Relaxed structures from a DFT study of SiH2I2 adsorbed on bare Si0.5Ge0.5(100), with buckled dimers (p(2×2))

They can include metastable forms and reference structures, such as a clean host or a free molecule. Learned potentials proposed many of the starting structures, and made any amorphous part.

A slab (Ge28H18I2Si29), relaxed in r2SCAN+rVV10 with the first 32 atoms held:
77
Lattice="11.0667 0 0 0 11.0667 0 0 0 31" pbc="T T F"
H 3.598 0.842 5.015
H 9.121 0.841 5.006
H 4.704 1.916 5.021
H 10.257 1.954 5.036
H 0.807 3.582 5.037
H 6.372 3.599 5.017
H 1.93 4.685 5.029
H 7.483 4.721 5.046
H 9.133 6.326 5.044
H 3.584 6.371 5
H 4.724 7.489 5.036
H 10.237 7.505 5.044
H 0.831 9.102 5.049
H 6.342 9.119 5.042
H 1.928 10.234 5.017
H 7.467 10.225 5.018
Ge 2.767 0 5.959
Ge 8.3 0 5.959
Si 0 2.767 5.959
Ge 5.533 2.767 5.959
Ge 2.767 5.533 5.959
Si 8.3 5.533 5.959
Si 0 8.3 5.959
Si 5.533 8.3 5.959
Si 1.383 1.383 7.343
Ge 6.917 1.383 7.343
Si 4.15 4.15 7.343
Ge 9.683 4.15 7.343
Si 1.383 6.917 7.343
Si 6.917 6.917 7.343
Ge 4.15 9.683 7.343
Ge 9.683 9.683 7.343
Si 5.53 0.006 8.72
Si 2.72 2.82 8.684
Si 0.061 5.506 8.693
Ge 5.541 5.523 8.719
Ge 2.756 8.266 8.741
Si 8.245 8.322 8.686
Ge 0.005 0.024 8.772
Ge 8.351 2.72 8.778
Ge 9.654 6.885 9.941
Ge 4.083 1.387 10.019
Si 6.926 4.112 10.041
Si 1.405 9.669 10.081
Si 9.74 1.4 10.231
Si 1.368 4.144 10.152
Ge 4.17 6.914 10.21
Ge 6.895 9.704 10.163
Si 8.284 5.511 11.291
Ge 5.51 2.791 11.428
Ge 10.997 8.289 11.382
Si 2.729 11.059 11.406
Ge 8.312 0.051 11.633
Si 0.065 2.755 11.59
Ge 2.745 5.511 11.635
Si 5.496 8.362 11.605
Si 6.966 6.856 12.688
Ge 9.591 4.169 12.843
Si 1.504 1.345 12.894
Si 9.781 9.687 12.876
Si 4.038 9.758 12.894
Ge 4.139 4.048 13.044
Ge 1.509 7.152 13.013
Ge 6.975 1.574 13.054
Si 4.84 0.746 13.634
Si 10.534 6.187 13.614
Si 6.189 5.003 13.902
Ge 8.757 7.815 13.977
Si 0.549 10.575 14.043
Ge 3.148 2.263 14.512
Ge 7.939 3.331 14.597
Ge 2.388 8.915 14.562
I 10.583 0.172 16.24
Si 7.827 8.027 16.15
I 5.835 6.396 16.266
H 7.135 9.313 16.402
H 8.626 7.625 17.33

A slab (Ge28H18I2Si29), relaxed in r2SCAN+rVV10 with the first 32 atoms held:
77
Lattice="11.0667 0 0 0 11.0667 0 0 0 31" pbc="T T F"
H 3.598 0.842 5.015
H 9.121 0.841 5.006
H 4.704 1.916 5.021
H 10.257 1.954 5.036
H 0.807 3.582 5.037
H 6.372 3.599 5.017
H 1.93 4.685 5.029
H 7.483 4.721 5.046
H 9.133 6.326 5.044
H 3.584 6.371 5
H 4.724 7.489 5.036
H 10.237 7.505 5.044
H 0.831 9.102 5.049
H 6.342 9.119 5.042
H 1.928 10.234 5.017
H 7.467 10.225 5.018
Ge 2.767 0 5.959
Ge 8.3 0 5.959
Si 0 2.767 5.959
Ge 5.533 2.767 5.959
Ge 2.767 5.533 5.959
Si 8.3 5.533 5.959
Si 0 8.3 5.959
Si 5.533 8.3 5.959
Si 1.383 1.383 7.343
Ge 6.917 1.383 7.343
Si 4.15 4.15 7.343
Ge 9.683 4.15 7.343
Si 1.383 6.917 7.343
Si 6.917 6.917 7.343
Ge 4.15 9.683 7.343
Ge 9.683 9.683 7.343
Si 2.709 2.827 8.669
Si 0.043 5.523 8.703
Ge 5.544 5.522 8.72
Ge 2.771 8.255 8.743
Si 8.243 8.324 8.686
Si 5.539 11.062 8.717
Ge 0.007 0.03 8.763
Ge 8.348 2.718 8.791
Ge 4.1 1.415 9.977
Ge 9.649 6.919 9.974
Si 1.35 4.138 10.139
Si 6.956 4.153 10.053
Si 1.425 9.689 10.05
Si 9.732 1.374 10.242
Ge 4.179 6.894 10.23
Ge 6.888 9.681 10.174
Ge 5.552 2.78 11.387
Si 8.284 5.549 11.355
Ge 0.005 8.315 11.387
Si 2.777 11.062 11.354
Si 0.047 2.751 11.582
Ge 2.737 5.469 11.627
Si 5.534 8.303 11.639
Ge 8.347 11.041 11.653
Si 4.035 9.727 12.827
Si 1.498 1.323 12.855
Ge 9.604 4.178 12.869
Si 7.017 6.884 12.853
Ge 6.934 1.514 12.966
Ge 4.066 3.948 13.044
Ge 1.439 7.047 13.015
Si 9.652 9.498 12.982
Si 6.176 4.838 13.619
Si 0.657 10.347 13.604
Si 10.379 6.274 13.673
Si 4.911 0.58 13.84
Ge 7.86 3.297 14.486
Ge 8.659 7.81 14.474
Ge 2.397 8.855 14.463
Ge 3.117 2.174 14.57
H 8.621 0.183 15.264
I 5.663 10.409 16.279
Si 8 0.196 16.602
H 7.865 1.524 17.221
I 9.196 9.783 18.107

A slab (Ge28H18I2Si29), relaxed in r2SCAN+rVV10 with the first 32 atoms held:
77
Lattice="11.0667 0 0 0 11.0667 0 0 0 31" pbc="T T F"
H 3.598 0.842 5.015
H 9.121 0.841 5.006
H 4.704 1.916 5.021
H 10.257 1.954 5.036
H 0.807 3.582 5.037
H 6.372 3.599 5.017
H 1.93 4.685 5.029
H 7.483 4.721 5.046
H 9.133 6.326 5.044
H 3.584 6.371 5
H 4.724 7.489 5.036
H 10.237 7.505 5.044
H 0.831 9.102 5.049
H 6.342 9.119 5.042
H 1.928 10.234 5.017
H 7.467 10.225 5.018
Ge 2.767 0 5.959
Ge 8.3 0 5.959
Si 0 2.767 5.959
Ge 5.533 2.767 5.959
Ge 2.767 5.533 5.959
Si 8.3 5.533 5.959
Si 0 8.3 5.959
Si 5.533 8.3 5.959
Si 1.383 1.383 7.343
Ge 6.917 1.383 7.343
Si 4.15 4.15 7.343
Ge 9.683 4.15 7.343
Si 1.383 6.917 7.343
Si 6.917 6.917 7.343
Ge 4.15 9.683 7.343
Ge 9.683 9.683 7.343
Si 2.709 2.826 8.67
Si 0.044 5.523 8.7
Ge 5.544 5.522 8.72
Ge 2.77 8.256 8.743
Si 8.241 8.324 8.686
Si 5.538 11.063 8.718
Ge 0.008 0.03 8.766
Ge 8.348 2.717 8.788
Ge 4.105 1.42 9.981
Ge 9.654 6.922 9.97
Si 1.348 4.139 10.137
Si 6.96 4.153 10.052
Si 1.432 9.694 10.055
Si 9.728 1.374 10.242
Ge 4.178 6.894 10.229
Ge 6.885 9.681 10.175
Si 8.296 5.545 11.349
Si 2.785 0.001 11.362
Ge 5.56 2.784 11.393
Ge -0.001 8.325 11.382
Si 0.042 2.754 11.58
Ge 2.733 5.471 11.623
Si 5.534 8.298 11.641
Ge 8.334 11.048 11.652
Si 1.493 1.33 12.849
Si 7.024 6.871 12.841
Si 4.03 9.713 12.841
Ge 9.586 4.158 12.88
Ge 6.922 1.506 12.984
Ge 4.065 3.958 13.043
Ge 1.421 7.043 13
Si 9.643 9.51 12.972
Si 6.184 4.823 13.622
Si 0.643 10.359 13.591
Si 10.372 6.252 13.67
Si 4.89 0.574 13.842
Ge 7.856 3.273 14.518
Ge 8.665 7.812 14.451
Ge 2.361 8.855 14.45
Ge 3.105 2.184 14.56
H 5.318 7.794 15.201
I 5.7 10.769 16.427
Si 5.574 8.267 16.575
H 6.873 7.873 17.143
I 3.814 7.567 18.092

A slab (Ge28H18I2Si29), relaxed in r2SCAN+rVV10 with the first 32 atoms held:
77
Lattice="11.0667 0 0 0 11.0667 0 0 0 31" pbc="T T F"
H 3.598 0.842 5.015
H 9.121 0.841 5.006
H 4.704 1.916 5.021
H 10.257 1.954 5.036
H 0.807 3.582 5.037
H 6.372 3.599 5.017
H 1.93 4.685 5.029
H 7.483 4.721 5.046
H 9.133 6.326 5.044
H 3.584 6.371 5
H 4.724 7.489 5.036
H 10.237 7.505 5.044
H 0.831 9.102 5.049
H 6.342 9.119 5.042
H 1.928 10.234 5.017
H 7.467 10.225 5.018
Ge 2.767 0 5.959
Ge 8.3 0 5.959
Si 0 2.767 5.959
Ge 5.533 2.767 5.959
Ge 2.767 5.533 5.959
Si 8.3 5.533 5.959
Si 0 8.3 5.959
Si 5.533 8.3 5.959
Si 1.383 1.383 7.343
Ge 6.917 1.383 7.343
Si 4.15 4.15 7.343
Ge 9.683 4.15 7.343
Si 1.383 6.917 7.343
Si 6.917 6.917 7.343
Ge 4.15 9.683 7.343
Ge 9.683 9.683 7.343
Si 2.71 2.826 8.672
Si 0.041 5.525 8.702
Ge 5.545 5.517 8.725
Ge 2.771 8.255 8.742
Si 8.241 8.324 8.684
Si 5.541 11.061 8.717
Ge 0.008 0.035 8.761
Ge 8.349 2.718 8.789
Ge 4.104 1.411 9.98
Ge 9.652 6.93 9.973
Si 1.422 9.69 10.044
Si 1.348 4.139 10.137
Si 6.966 4.153 10.061
Si 9.728 1.371 10.239
Ge 4.181 6.897 10.231
Ge 6.886 9.68 10.176
Ge 5.551 2.779 11.4
Si 8.297 5.553 11.357
Ge 0.007 8.328 11.378
Si 2.781 11.054 11.355
Si 0.037 2.754 11.576
Ge 2.719 5.489 11.621
Si 5.542 8.297 11.646
Ge 8.351 11.031 11.653
Si 1.49 1.322 12.831
Ge 9.586 4.175 12.856
Si 7.037 6.888 12.868
Si 4.032 9.697 12.862
Ge 6.96 1.488 13.02
Ge 4.071 3.993 13.029
Ge 1.385 7.059 12.968
Si 9.646 9.486 12.987
Si 6.196 4.841 13.623
Si 0.647 10.345 13.591
Si 4.84 0.658 13.651
Si 10.42 6.177 13.856
Ge 3.126 2.187 14.49
Ge 7.876 3.296 14.5
Ge 8.661 7.819 14.522
Ge 2.354 8.829 14.473
H 10.914 2.352 15.246
I 0.174 5.33 16.458
Si 0.079 2.832 16.623
H 1.382 2.463 17.198
I 9.402 2.086 18.133

A slab (Ge28H18I2Si29), relaxed in r2SCAN+rVV10 with the first 32 atoms held:
77
Lattice="11.0667 0 0 0 11.0667 0 0 0 31" pbc="T T F"
H 3.598 0.842 5.015
H 9.121 0.841 5.006
H 4.704 1.916 5.021
H 10.257 1.954 5.036
H 0.807 3.582 5.037
H 6.372 3.599 5.017
H 1.93 4.685 5.029
H 7.483 4.721 5.046
H 9.133 6.326 5.044
H 3.584 6.371 5
H 4.724 7.489 5.036
H 10.237 7.505 5.044
H 0.831 9.102 5.049
H 6.342 9.119 5.042
H 1.928 10.234 5.017
H 7.467 10.225 5.018
Ge 2.767 0 5.959
Ge 8.3 0 5.959
Si 0 2.767 5.959
Ge 5.533 2.767 5.959
Ge 2.767 5.533 5.959
Si 8.3 5.533 5.959
Si 0 8.3 5.959
Si 5.533 8.3 5.959
Si 1.383 1.383 7.343
Ge 6.917 1.383 7.343
Si 4.15 4.15 7.343
Ge 9.683 4.15 7.343
Si 1.383 6.917 7.343
Si 6.917 6.917 7.343
Ge 4.15 9.683 7.343
Ge 9.683 9.683 7.343
Si 2.709 2.823 8.677
Si 0.053 5.512 8.703
Ge 5.54 5.521 8.719
Ge 2.762 8.263 8.745
Si 8.247 8.314 8.681
Si 5.535 11.065 8.719
Ge 0.009 0.039 8.759
Ge 8.347 2.727 8.789
Ge 4.099 1.413 9.994
Ge 9.659 6.911 9.962
Si 6.949 4.155 10.056
Si 1.422 9.707 10.055
Si 9.751 1.399 10.233
Si 1.355 4.131 10.158
Ge 4.153 6.875 10.225
Ge 6.889 9.671 10.161
Si 8.32 5.52 11.341
Ge 0.026 8.296 11.347
Ge 5.558 2.779 11.397
Si 2.783 11.055 11.383
Ge 8.34 0.006 11.601
Si 0.053 2.758 11.623
Si 5.508 8.296 11.608
Ge 2.724 5.465 11.664
Si 6.949 6.815 12.779
Si 4.024 9.681 12.844
Si 1.545 1.348 12.903
Ge 9.573 4.179 12.899
Si 9.746 9.608 12.874
Ge 6.943 1.5 12.954
Ge 1.351 7.052 12.981
Ge 4.083 3.937 13.077
Si 0.757 10.354 13.624
Si 6.215 4.756 13.661
Si 4.989 0.483 13.842
Si 10.537 6.045 14.086
Ge 8.757 7.769 14.053
Ge 7.901 3.215 14.527
Ge 2.399 8.775 14.477
Ge 3.202 2.129 14.618
Si 7.962 8.501 16.169
I 6.111 10.291 16.184
I 11.016 5.501 16.464
H 7.28 7.442 16.952
H 8.981 9.184 17.002

A slab (Ge28H18I2Si29), relaxed in r2SCAN+rVV10 with the first 32 atoms held:
77
Lattice="11.0667 0 0 0 11.0667 0 0 0 31" pbc="T T F"
H 3.598 0.842 5.015
H 9.121 0.841 5.006
H 4.704 1.916 5.021
H 10.257 1.954 5.036
H 0.807 3.582 5.037
H 6.372 3.599 5.017
H 1.93 4.685 5.029
H 7.483 4.721 5.046
H 9.133 6.326 5.044
H 3.584 6.371 5
H 4.724 7.489 5.036
H 10.237 7.505 5.044
H 0.831 9.102 5.049
H 6.342 9.119 5.042
H 1.928 10.234 5.017
H 7.467 10.225 5.018
Ge 2.767 0 5.959
Ge 8.3 0 5.959
Si 0 2.767 5.959
Ge 5.533 2.767 5.959
Ge 2.767 5.533 5.959
Si 8.3 5.533 5.959
Si 0 8.3 5.959
Si 5.533 8.3 5.959
Si 1.383 1.383 7.343
Ge 6.917 1.383 7.343
Si 4.15 4.15 7.343
Ge 9.683 4.15 7.343
Si 1.383 6.917 7.343
Si 6.917 6.917 7.343
Ge 4.15 9.683 7.343
Ge 9.683 9.683 7.343
Si 2.711 2.827 8.675
Si 0.042 5.525 8.702
Ge 5.545 5.516 8.723
Ge 2.77 8.256 8.741
Si 8.242 8.325 8.688
Si 5.54 11.057 8.714
Ge 0.006 0.033 8.765
Ge 8.351 2.717 8.786
Ge 4.091 1.39 9.977
Ge 9.633 6.902 9.975
Si 1.408 9.673 10.05
Si 1.352 4.149 10.14
Si 6.947 4.128 10.054
Si 9.736 1.386 10.241
Ge 4.186 6.906 10.226
Ge 6.895 9.693 10.177
Ge 5.522 2.761 11.386
Si 8.267 5.533 11.354
Ge 11.034 8.32 11.385
Si 2.757 11.046 11.359
Si 0.036 2.779 11.584
Ge 2.729 5.501 11.621
Si 5.547 8.31 11.638
Ge 8.34 0.007 11.657
Si 1.497 1.353 12.84
Si 7.043 6.894 12.836
Si 4.064 9.738 12.844
Ge 9.599 4.205 12.888
Ge 6.991 1.563 13.034
Ge 4.124 3.997 12.975
Ge 1.44 7.091 13.005
Si 9.652 9.538 12.987
Si 4.876 0.706 13.618
Si 0.659 10.385 13.616
Si 10.381 6.311 13.659
Si 6.14 4.966 13.841
Ge 3.162 2.212 14.475
Ge 8.661 7.84 14.463
Ge 2.399 8.886 14.477
Ge 7.904 3.333 14.592
H 2.453 5.315 15.226
I 5.379 6.19 16.287
Si 3.044 5.322 16.578
H 3.178 4.002 17.215
I 1.792 6.805 18.032

A slab (Ge28H18I2Si29), relaxed in r2SCAN+rVV10 with the first 32 atoms held:
77
Lattice="11.0667 0 0 0 11.0667 0 0 0 31" pbc="T T F"
H 3.598 0.842 5.015
H 9.121 0.841 5.006
H 4.704 1.916 5.021
H 10.257 1.954 5.036
H 0.807 3.582 5.037
H 6.372 3.599 5.017
H 1.93 4.685 5.029
H 7.483 4.721 5.046
H 9.133 6.326 5.044
H 3.584 6.371 5
H 4.724 7.489 5.036
H 10.237 7.505 5.044
H 0.831 9.102 5.049
H 6.342 9.119 5.042
H 1.928 10.234 5.017
H 7.467 10.225 5.018
Ge 2.767 0 5.959
Ge 8.3 0 5.959
Si 0 2.767 5.959
Ge 5.533 2.767 5.959
Ge 2.767 5.533 5.959
Si 8.3 5.533 5.959
Si 0 8.3 5.959
Si 5.533 8.3 5.959
Si 1.383 1.383 7.343
Ge 6.917 1.383 7.343
Si 4.15 4.15 7.343
Ge 9.683 4.15 7.343
Si 1.383 6.917 7.343
Si 6.917 6.917 7.343
Ge 4.15 9.683 7.343
Ge 9.683 9.683 7.343
Si 2.712 2.826 8.668
Si 0.045 5.516 8.699
Ge 5.55 5.513 8.727
Ge 2.763 8.266 8.739
Si 8.256 8.313 8.69
Si 5.544 11.06 8.716
Ge 11.054 0.045 8.759
Ge 8.344 2.724 8.796
Ge 4.116 1.425 9.973
Ge 9.66 6.9 9.984
Si 1.401 9.7 10.03
Si 1.346 4.133 10.135
Si 6.957 4.145 10.082
Ge 4.178 6.903 10.216
Ge 6.91 9.688 10.168
Si 9.718 1.383 10.258
Si 2.727 0.045 11.306
Ge 5.561 2.76 11.422
Si 8.284 5.553 11.386
Ge 11.043 8.342 11.359
Si 0.044 2.76 11.597
Ge 2.759 5.458 11.604
Si 5.561 8.292 11.613
Ge 8.339 11.042 11.682
Si 4.08 9.801 12.697
Si 1.516 1.348 12.85
Ge 9.574 4.142 12.913
Si 7.033 6.905 12.889
Ge 1.339 6.963 12.938
Ge 6.911 1.484 13.037
Ge 4.086 3.972 13.045
Si 9.708 9.505 12.951
Si 6.192 4.852 13.651
Si 10.281 6.26 13.708
Si 4.841 0.596 13.896
Ge 2.271 8.958 14.038
Si 0.455 10.624 13.971
Ge 7.843 3.272 14.547
Ge 8.661 7.886 14.496
Ge 3.076 2.238 14.566
Si 3.344 8.627 16.134
H 4.071 7.339 16.248
I 10.96 0.197 16.313
I 5.282 10.296 16.26
H 2.609 8.897 17.391
